Relaxed structures: P63/mmc PtSn(10-11) on F-43m GaSb(100)

4 cells of PtSn(10-11) on 6 of GaSb(100), with [1-210] along [01-1]; the film is strained by +4.7% and −0.8% in the plane and −1.7% along its normal. The learned potential PET-MAD placed the film on the substrate, for up to three pairs of terminations. DFT then relaxed up to 6 Å on each side of the interface, with the rest of the substrate held and the rest of the film rigid, and the same atoms of each slab alone.

The interface (48 Ga, 32 Pt, 48 Sb and 32 Sn atoms), relaxed in r2SCAN+rVV10:
160
Lattice="0 8.6404 0 -12.9606 -4.3202 0 0 0 48" pbc="T T F"
Ga -8.632 -0.001 7.195
Ga -12.952 4.32 7.195
Ga -4.312 4.32 7.195
Sb -11.125 0.003 7.315
Sb -6.141 0 7.311
Sb -2.484 0.003 7.315
Sb -10.461 4.32 7.311
Sb -6.805 4.323 7.315
Sb -1.821 4.32 7.311
Ga -10.802 -2.161 8.918
Ga -6.481 -2.16 8.921
Ga -10.801 2.16 8.921
Ga -6.482 2.159 8.918
Ga -2.161 2.16 8.921
Ga -2.162 6.48 8.918
Sb -8.641 -2.15 10.492
Sb -8.64 2.151 10.492
Sb -4.321 2.171 10.492
Sb 0 2.152 10.492
Sb -4.32 6.472 10.492
Sb -0.001 6.491 10.492
Ga -8.64 0 12.011
Ga -4.32 0 12.011
Ga 0 0 12.011
Ga -8.64 4.32 12.011
Ga -4.32 4.32 12.011
Ga 0 4.32 12.011
Sb -10.8 0 13.538
Sb -6.48 0 13.538
Sb -2.16 0 13.538
Sb -10.8 4.32 13.538
Sb -6.48 4.32 13.538
Sb -2.16 4.32 13.538
Ga -10.8 -2.16 15.066
Ga -6.48 -2.16 15.066
Ga -10.8 2.16 15.066
Ga -6.48 2.16 15.066
Ga -2.16 2.16 15.066
Ga -2.16 6.48 15.066
Sb -8.64 -2.16 16.593
Sb -8.64 2.16 16.593
Sb -4.32 2.16 16.593
Sb 0 2.16 16.593
Sb -4.32 6.48 16.593
Sb 0 6.48 16.593
Ga -8.64 0 18.12
Ga -4.32 0 18.12
Ga 0 0 18.12
Ga -8.64 4.32 18.12
Ga -4.32 4.32 18.12
Ga 0 4.32 18.12
Sb -10.8 0 19.648
Sb -6.48 0 19.648
Sb -2.16 0 19.648
Sb -10.8 4.32 19.648
Sb -6.48 4.32 19.648
Sb -2.16 4.32 19.648
Ga -10.8 -2.16 21.175
Ga -6.48 -2.16 21.175
Ga -10.8 2.16 21.175
Ga -6.48 2.16 21.175
Ga -2.16 2.16 21.175
Ga -2.16 6.48 21.175
Sb -8.64 -2.16 22.703
Sb -8.64 2.16 22.703
Sb -4.32 2.16 22.703
Sb 0 2.16 22.703
Sb -4.32 6.48 22.703
Sb 0 6.48 22.703
Ga -8.64 0 24.23
Ga -4.32 0 24.23
Ga 0 0 24.23
Ga -8.64 4.32 24.23
Ga -4.32 4.32 24.23
Ga 0 4.32 24.23
Sb -2.155 0.058 25.727
Sb -2.153 4.361 25.727
Sb -10.8 0.011 25.764
Sb -6.482 0.03 25.765
Sb -10.777 4.292 25.808
Sb -6.502 4.327 25.792
Ga -2.369 2.217 27.233
Ga -2.355 6.537 27.198
Ga -10.752 -2.147 27.297
Ga -6.492 -2.129 27.299
Ga -6.565 2.18 27.349
Ga -10.681 2.133 27.392
Sb -0.002 2.239 28.827
Sb -0.017 6.567 28.81
Sb -8.571 1.242 28.929
Sb -4.409 2.227 28.884
Sb -4.376 6.543 28.872
Sb -8.625 -2.164 28.997
Ga -1.535 0.093 29.649
Ga -8.802 3.897 29.672
Ga -1.514 4.415 29.655
Pt -4.02 0.064 30.369
Pt -4.003 4.392 30.368
Pt -10.835 2.385 30.547
Pt -10.94 -1.973 30.675
Sn -6.451 0.078 31.609
Pt -8.214 2.203 31.551
Sn -6.453 4.418 31.605
Pt -8.327 -1.981 31.728
Sn -0.13 6.623 32.027
Pt -1.87 0.117 32.095
Sn -10.137 0.193 32.07
Sn -3.634 2.26 32.101
Sn -0.2 2.288 32.084
Pt -1.864 4.448 32.101
Sn -3.612 6.577 32.112
Sn -10.229 4.522 32.155
Pt -6.092 2.261 33.337
Pt -6.083 6.556 33.329
Pt -12.595 -4.19 33.619
Pt -12.557 0.151 33.575
Sn -8.513 -2.035 34.526
Sn -8.512 2.284 34.49
Pt -10.178 0.137 34.823
Sn -2.106 0.117 34.798
Pt -10.184 4.434 34.844
Sn -2.081 4.442 34.792
Pt -3.824 2.279 34.889
Pt -3.827 6.601 34.897
Sn -5.588 0.105 34.977
Sn -5.581 4.423 34.986
Sn -11.909 -2.017 35.106
Sn -11.918 2.287 35.107
Pt -7.955 0.119 36.335
Pt -1.475 2.279 36.335
Pt -7.955 4.439 36.335
Pt -1.475 6.599 36.335
Sn -10.377 0.12 37.619
Sn -3.896 2.28 37.619
Sn -10.377 4.44 37.619
Sn -3.896 6.6 37.619
Pt -12.114 -2.041 37.765
Pt -5.634 0.119 37.765
Pt -12.114 2.279 37.765
Pt -5.634 4.439 37.765
Sn -7.391 -2.041 37.971
Sn -0.91 0.119 37.971
Sn -7.391 2.28 37.971
Sn -0.91 4.44 37.971
Pt -9.875 -2.042 39.333
Pt -3.395 0.118 39.333
Pt -9.875 2.278 39.333
Pt -3.395 4.438 39.333
Sn -12.3 -2.038 40.525
Sn -5.82 0.122 40.525
Sn -12.3 2.282 40.525
Sn -5.82 4.442 40.525
Pt -7.393 -2.041 40.619
Pt -0.912 0.119 40.619
Pt -7.393 2.279 40.619
Pt -0.912 4.439 40.619
Sn -9.108 0.122 40.812
Sn -2.628 2.282 40.812
Sn -9.108 4.442 40.812
Sn -2.628 6.602 40.812

The strained slab of P63/mmc PtSn(10-11) alone (32 Pt and 32 Sn atoms), relaxed in r2SCAN+rVV10:
64
Lattice="0 8.6404 0 -12.9606 -4.3202 0 0 0 23.04" pbc="T T F"
Pt -10.837 -2.019 6.54
Pt -4.357 0.141 6.54
Pt -10.837 2.301 6.54
Pt -4.357 4.461 6.54
Sn -6.745 0.134 7.436
Sn -0.264 2.294 7.436
Sn -6.745 4.454 7.436
Sn -0.264 6.614 7.436
Pt -8.413 -2.025 7.712
Pt -1.933 0.135 7.712
Pt -8.413 2.295 7.712
Pt -1.933 4.455 7.712
Sn -10.168 0.141 7.833
Sn -3.688 2.301 7.833
Sn -10.168 4.461 7.833
Sn -3.688 6.621 7.833
Pt -12.6 -4.175 9.157
Pt -6.12 -2.015 9.157
Pt -12.6 0.145 9.157
Pt -6.12 2.305 9.157
Sn -8.546 -2.026 10.387
Sn -2.065 0.134 10.387
Sn -8.546 2.294 10.387
Sn -2.065 4.454 10.387
Pt -10.252 0.129 10.555
Pt -3.772 2.289 10.555
Pt -10.252 4.449 10.555
Pt -3.772 6.609 10.555
Sn -11.997 -2.022 10.716
Sn -5.517 0.138 10.716
Sn -11.997 2.299 10.716
Sn -5.517 4.459 10.716
Pt -7.945 0.134 12.027
Pt -1.465 2.294 12.027
Pt -7.945 4.454 12.027
Pt -1.465 6.614 12.027
Sn -10.367 0.135 13.311
Sn -3.887 2.296 13.311
Sn -10.367 4.456 13.311
Sn -3.887 6.616 13.311
Pt -12.105 -2.026 13.457
Pt -5.625 0.134 13.457
Pt -12.105 2.295 13.457
Pt -5.625 4.455 13.457
Sn -7.381 -2.025 13.663
Sn -0.9 0.135 13.663
Sn -7.381 2.295 13.663
Sn -0.9 4.455 13.663
Pt -9.865 -2.027 15.025
Pt -3.385 0.133 15.025
Pt -9.865 2.293 15.025
Pt -3.385 4.453 15.025
Sn -12.291 -2.023 16.217
Sn -5.81 0.137 16.217
Sn -12.291 2.297 16.217
Sn -5.81 4.457 16.217
Pt -7.383 -2.026 16.311
Pt -0.903 0.134 16.311
Pt -7.383 2.294 16.311
Pt -0.903 4.455 16.311
Sn -9.099 0.137 16.504
Sn -2.619 2.297 16.504
Sn -9.099 4.457 16.504
Sn -2.619 6.618 16.504

The interface (48 Ga, 32 Pt, 48 Sb and 32 Sn atoms), relaxed in r2SCAN+rVV10:
160
Lattice="0 8.6404 0 -12.9606 -4.3202 0 0 0 50.4" pbc="T T F"
Sb -10.89 0.001 7.548
Sb -2.249 0.001 7.548
Sb -6.569 4.321 7.548
Ga -10.796 -1.592 9.533
Ga -10.793 1.584 9.536
Ga -2.153 1.584 9.536
Ga -6.476 2.728 9.533
Ga -6.473 5.904 9.536
Ga -2.156 7.048 9.533
Sb -12.958 -2.162 10.957
Sb -8.636 -2.15 10.953
Sb -12.956 2.17 10.953
Sb -8.637 2.159 10.957
Sb -4.316 2.17 10.953
Sb -4.317 6.479 10.957
Ga -8.618 0.004 12.508
Ga -4.343 0.006 12.497
Ga -12.939 4.324 12.508
Ga -8.663 4.326 12.497
Ga -4.298 4.324 12.508
Ga -0.023 4.326 12.497
Sb -10.8 0 14.037
Sb -6.48 0 14.037
Sb -2.16 0 14.037
Sb -10.8 4.32 14.037
Sb -6.48 4.32 14.037
Sb -2.16 4.32 14.037
Ga -10.8 -2.16 15.564
Ga -6.48 -2.16 15.564
Ga -10.8 2.16 15.564
Ga -6.48 2.16 15.564
Ga -2.16 2.16 15.564
Ga -2.16 6.48 15.564
Sb -8.64 -2.16 17.092
Sb -8.64 2.16 17.092
Sb -4.32 2.16 17.092
Sb 0 2.16 17.092
Sb -4.32 6.48 17.092
Sb 0 6.48 17.092
Ga -8.64 0 18.619
Ga -4.32 0 18.619
Ga 0 0 18.619
Ga -8.64 4.32 18.619
Ga -4.32 4.32 18.619
Ga 0 4.32 18.619
Sb -10.8 0 20.147
Sb -6.48 0 20.147
Sb -2.16 0 20.147
Sb -10.8 4.32 20.147
Sb -6.48 4.32 20.147
Sb -2.16 4.32 20.147
Ga -10.8 -2.16 21.674
Ga -6.48 -2.16 21.674
Ga -10.8 2.16 21.674
Ga -6.48 2.16 21.674
Ga -2.16 2.16 21.674
Ga -2.16 6.48 21.674
Sb -8.64 -2.16 23.202
Sb -8.64 2.16 23.202
Sb -4.32 2.16 23.202
Sb 0 2.16 23.202
Sb -4.32 6.48 23.202
Sb 0 6.48 23.202
Ga -8.64 0 24.729
Ga -4.32 0 24.729
Ga 0 0 24.729
Ga -8.64 4.32 24.729
Ga -4.32 4.32 24.729
Ga 0 4.32 24.729
Sb -10.8 0 26.256
Sb -6.48 0 26.256
Sb -2.16 0 26.256
Sb -10.8 4.32 26.256
Sb -6.48 4.32 26.256
Sb -2.16 4.32 26.256
Ga -10.917 -2.155 27.704
Ga -6.373 6.473 27.743
Ga -1.901 6.481 27.747
Ga -2.076 2.158 27.811
Ga -10.812 2.187 27.942
Ga -6.701 2.181 27.852
Sb -8.696 -2.501 28.991
Sb -4.118 6.43 29.107
Sb -4.4 1.952 29.196
Sb -12.904 -1.899 29.498
Sb -12.947 2.428 29.564
Sb -8.708 2.044 29.681
Ga -8.719 -0.434 30.595
Ga -3.975 -0.151 30.84
Ga -0.113 0.335 31.247
Sb -2.56 2.779 31.179
Ga -4.666 5.036 31.22
Ga -0.217 4.719 31.295
Sb -10.018 5.01 31.336
Sb -6.331 -1.33 31.595
Ga -6.423 3.326 31.6
Pt -8.757 2.922 32.302
Pt -2.395 0.574 32.581
Pt -2.59 4.851 32.696
Pt -8.93 -1.654 32.76
Sn -11.152 2.67 33.676
Pt -12.864 -3.84 33.788
Sn -11.307 -1.594 33.815
Pt -12.955 0.537 33.768
Sn -4.765 0.559 33.9
Pt -6.503 2.684 34.009
Sn -8.329 0.669 34.071
Sn -4.838 4.93 34.13
Sn -1.798 7.034 34.104
Pt -6.557 -1.518 34.208
Sn -1.664 2.661 34.288
Sn -8.2 4.846 34.279
Pt -10.718 0.569 35.441
Pt -10.705 4.863 35.468
Pt -4.223 2.716 35.554
Pt -4.24 7.087 35.629
Sn -0.186 0.536 36.639
Sn -0.192 4.877 36.634
Sn -6.674 2.692 36.776
Sn -6.716 -1.615 36.852
Pt -8.418 0.559 36.913
Pt -1.866 7.032 36.891
Pt -1.894 2.709 36.962
Pt -8.427 4.823 36.989
Sn -10.17 -1.609 37.071
Sn -3.616 0.575 37.138
Sn -10.193 2.704 37.058
Sn -3.606 4.886 37.142
Pt -12.574 -1.621 38.395
Pt -6.094 0.539 38.395
Pt -12.574 2.699 38.395
Pt -6.094 4.86 38.395
Sn -8.515 0.541 39.679
Sn -2.035 2.701 39.679
Sn -8.515 4.861 39.679
Sn -2.035 7.021 39.679
Pt -10.253 -1.62 39.825
Pt -3.773 0.54 39.825
Pt -10.253 2.7 39.825
Pt -3.773 4.86 39.825
Sn -12.01 -3.78 40.031
Sn -5.529 -1.62 40.031
Sn -12.01 0.54 40.031
Sn -5.529 2.7 40.031
Pt -8.014 -1.622 41.393
Pt -1.534 0.538 41.393
Pt -8.014 2.699 41.393
Pt -1.534 4.859 41.393
Sn -10.439 -1.618 42.585
Sn -3.959 0.543 42.585
Sn -10.439 2.703 42.585
Sn -3.959 4.863 42.585
Pt -12.012 -3.781 42.679
Pt -5.532 -1.621 42.679
Pt -12.012 0.54 42.679
Pt -5.532 2.7 42.679
Sn -7.247 0.543 42.872
Sn -0.767 2.703 42.872
Sn -7.247 4.863 42.872
Sn -0.767 7.023 42.872

The interface (48 Ga, 32 Pt, 48 Sb and 32 Sn atoms), relaxed in r2SCAN+rVV10:
160
Lattice="0 8.6404 0 -12.9606 -4.3202 0 0 0 48" pbc="T T F"
Ga -8.632 -0.001 6.843
Ga -12.952 4.32 6.843
Ga -4.312 4.32 6.843
Sb -11.125 0.003 6.962
Sb -6.141 0 6.958
Sb -2.484 0.003 6.962
Sb -10.461 4.32 6.958
Sb -6.805 4.323 6.962
Sb -1.821 4.32 6.958
Ga -10.802 -2.161 8.565
Ga -6.481 -2.16 8.568
Ga -10.801 2.16 8.568
Ga -6.482 2.159 8.565
Ga -2.161 2.16 8.568
Ga -2.162 6.48 8.565
Sb -8.641 -2.15 10.139
Sb -8.64 2.151 10.139
Sb -4.321 2.171 10.139
Sb 0 2.152 10.139
Sb -4.32 6.472 10.139
Sb -0.001 6.491 10.139
Ga -8.64 0 11.658
Ga -4.32 0 11.658
Ga 0 0 11.658
Ga -8.64 4.32 11.658
Ga -4.32 4.32 11.658
Ga 0 4.32 11.658
Sb -10.8 0 13.185
Sb -6.48 0 13.185
Sb -2.16 0 13.185
Sb -10.8 4.32 13.185
Sb -6.48 4.32 13.185
Sb -2.16 4.32 13.185
Ga -10.8 -2.16 14.713
Ga -6.48 -2.16 14.713
Ga -10.8 2.16 14.713
Ga -6.48 2.16 14.713
Ga -2.16 2.16 14.713
Ga -2.16 6.48 14.713
Sb -8.64 -2.16 16.24
Sb -8.64 2.16 16.24
Sb -4.32 2.16 16.24
Sb 0 2.16 16.24
Sb -4.32 6.48 16.24
Sb 0 6.48 16.24
Ga -8.64 0 17.768
Ga -4.32 0 17.768
Ga 0 0 17.768
Ga -8.64 4.32 17.768
Ga -4.32 4.32 17.768
Ga 0 4.32 17.768
Sb -10.8 0 19.295
Sb -6.48 0 19.295
Sb -2.16 0 19.295
Sb -10.8 4.32 19.295
Sb -6.48 4.32 19.295
Sb -2.16 4.32 19.295
Ga -10.8 -2.16 20.823
Ga -6.48 -2.16 20.823
Ga -10.8 2.16 20.823
Ga -6.48 2.16 20.823
Ga -2.16 2.16 20.823
Ga -2.16 6.48 20.823
Sb -8.64 -2.16 22.35
Sb -8.64 2.16 22.35
Sb -4.32 2.16 22.35
Sb 0 2.16 22.35
Sb -4.32 6.48 22.35
Sb 0 6.48 22.35
Ga -8.64 0 23.877
Ga -4.32 0 23.877
Ga 0 0 23.877
Ga -8.64 4.32 23.877
Ga -4.32 4.32 23.877
Ga 0 4.32 23.877
Sb -10.812 -0.012 25.41
Sb -6.456 -0.002 25.395
Sb -2.186 -0.013 25.386
Sb -10.764 4.315 25.422
Sb -6.499 4.309 25.416
Sb -2.14 4.299 25.406
Ga -6.48 -2.155 26.947
Ga -2.232 2.116 26.948
Ga -2.244 6.481 26.93
Ga -10.695 -2.161 26.976
Ga -10.767 2.139 26.956
Ga -6.465 2.136 26.96
Sb -12.921 -2.5 28.388
Sb -0.007 6.777 28.399
Sb -8.584 -1.395 28.469
Sb -4.341 2.454 28.521
Sb -4.349 6.125 28.49
Sb -8.624 2.057 28.559
Ga -0.846 4.28 29.111
Ga -8.385 4.649 29.136
Ga -4.137 -0.052 29.599
Pt -8.46 -2.246 31.103
Sn -6.584 -0.112 31.073
Sn -6.523 4.191 31.099
Pt -8.442 1.949 31.238
Pt -2.232 -0.105 31.338
Sn -0.334 1.979 31.253
Pt -1.923 4.228 31.331
Sn -0.335 6.461 31.268
Sn -10.093 -0.128 31.517
Sn -3.632 2.221 31.513
Sn -3.658 6.214 31.474
Sn -10.097 4.149 31.588
Pt -12.493 -0.117 32.673
Pt -6.079 2.088 32.702
Pt -12.608 4.217 32.736
Pt -6.099 6.347 32.679
Sn -8.568 -2.27 33.887
Sn -8.557 2.063 33.949
Sn -2.049 4.223 34.044
Sn -2.084 -0.097 34.054
Pt -10.28 -0.103 34.248
Sn -5.613 -0.108 34.333
Pt -3.838 2.031 34.268
Pt -10.313 4.225 34.264
Pt -3.845 6.398 34.254
Sn -12.026 -2.255 34.388
Sn -12.019 2.036 34.391
Sn -5.561 4.22 34.387
Pt -7.989 4.225 35.633
Pt -7.994 -0.103 35.655
Pt -1.519 2.077 35.686
Pt -1.522 6.377 35.679
Sn -10.432 -0.097 36.969
Sn -3.951 2.063 36.969
Sn -10.432 4.223 36.969
Sn -3.951 6.384 36.969
Pt -12.168 -2.258 37.136
Pt -5.688 -0.098 37.136
Pt -12.168 2.062 37.136
Pt -5.688 4.222 37.136
Sn -7.416 -2.258 37.307
Sn -0.936 -0.098 37.307
Sn -7.416 2.062 37.307
Sn -0.936 4.223 37.307
Pt -9.849 -2.258 38.566
Pt -3.369 -0.098 38.566
Pt -9.849 2.062 38.566
Pt -3.369 4.222 38.566
Sn -12.296 -2.249 39.879
Sn -5.816 -0.089 39.879
Sn -12.296 2.071 39.879
Sn -5.816 4.231 39.879
Pt -7.543 -2.254 39.989
Pt -1.062 -0.094 39.989
Pt -7.543 2.066 39.989
Pt -1.062 4.226 39.989
Sn -9.19 -0.095 40.298
Sn -2.71 2.065 40.298
Sn -9.19 4.225 40.298
Sn -2.71 6.386 40.298
Pt -11.594 -0.089 41.177
Pt -5.114 2.071 41.177
Pt -11.594 4.231 41.177
Pt -5.114 6.391 41.177

The strained slab of P63/mmc PtSn(10-11) alone (32 Pt and 32 Sn atoms), relaxed in r2SCAN+rVV10:
64
Lattice="0 8.6404 0 -12.9606 -4.3202 0 0 0 23.04" pbc="T T F"
Sn -6.794 -0.105 6.54
Sn -0.315 2.055 6.542
Sn -6.794 4.215 6.54
Sn -0.315 6.375 6.542
Pt -8.516 -2.257 6.734
Pt -2.036 -0.097 6.735
Pt -8.516 2.063 6.734
Pt -2.036 4.223 6.734
Sn -10.107 -0.098 6.8
Sn -3.627 2.062 6.8
Sn -10.107 4.222 6.8
Sn -3.627 6.382 6.8
Pt -12.534 -0.105 8.025
Pt -6.054 2.056 8.026
Pt -12.534 4.215 8.025
Pt -6.054 6.375 8.026
Sn -8.533 -2.26 9.368
Sn -2.053 -0.1 9.368
Sn -8.533 2.06 9.368
Sn -2.053 4.221 9.368
Pt -10.273 -0.109 9.566
Pt -3.792 2.051 9.566
Pt -10.273 4.211 9.566
Pt -3.793 6.371 9.566
Sn -12.001 -2.268 9.706
Sn -5.521 -0.108 9.706
Sn -12 2.052 9.706
Sn -5.52 4.212 9.706
Pt -7.961 -0.094 11.013
Pt -1.48 2.066 11.013
Pt -7.961 4.226 11.013
Pt -1.48 6.386 11.013
Sn -10.389 -0.099 12.304
Sn -3.909 2.061 12.304
Sn -10.389 4.221 12.304
Sn -3.909 6.382 12.304
Pt -12.126 -2.26 12.471
Pt -5.646 -0.1 12.471
Pt -12.126 2.06 12.471
Pt -5.646 4.22 12.471
Sn -7.374 -2.26 12.642
Sn -0.894 -0.1 12.642
Sn -7.374 2.061 12.642
Sn -0.894 4.221 12.642
Pt -9.807 -2.26 13.901
Pt -3.327 -0.1 13.901
Pt -9.807 2.06 13.901
Pt -3.327 4.22 13.901
Sn -12.254 -2.251 15.213
Sn -5.773 -0.091 15.213
Sn -12.254 2.069 15.213
Sn -5.773 4.229 15.213
Pt -7.5 -2.256 15.324
Pt -1.02 -0.096 15.324
Pt -7.5 2.064 15.324
Pt -1.02 4.224 15.324
Sn -9.148 -0.097 15.633
Sn -2.667 2.063 15.633
Sn -9.148 4.223 15.633
Sn -2.667 6.384 15.633
Pt -11.552 -0.091 16.511
Pt -5.071 2.069 16.511
Pt -11.552 4.229 16.511
Pt -5.071 6.389 16.511
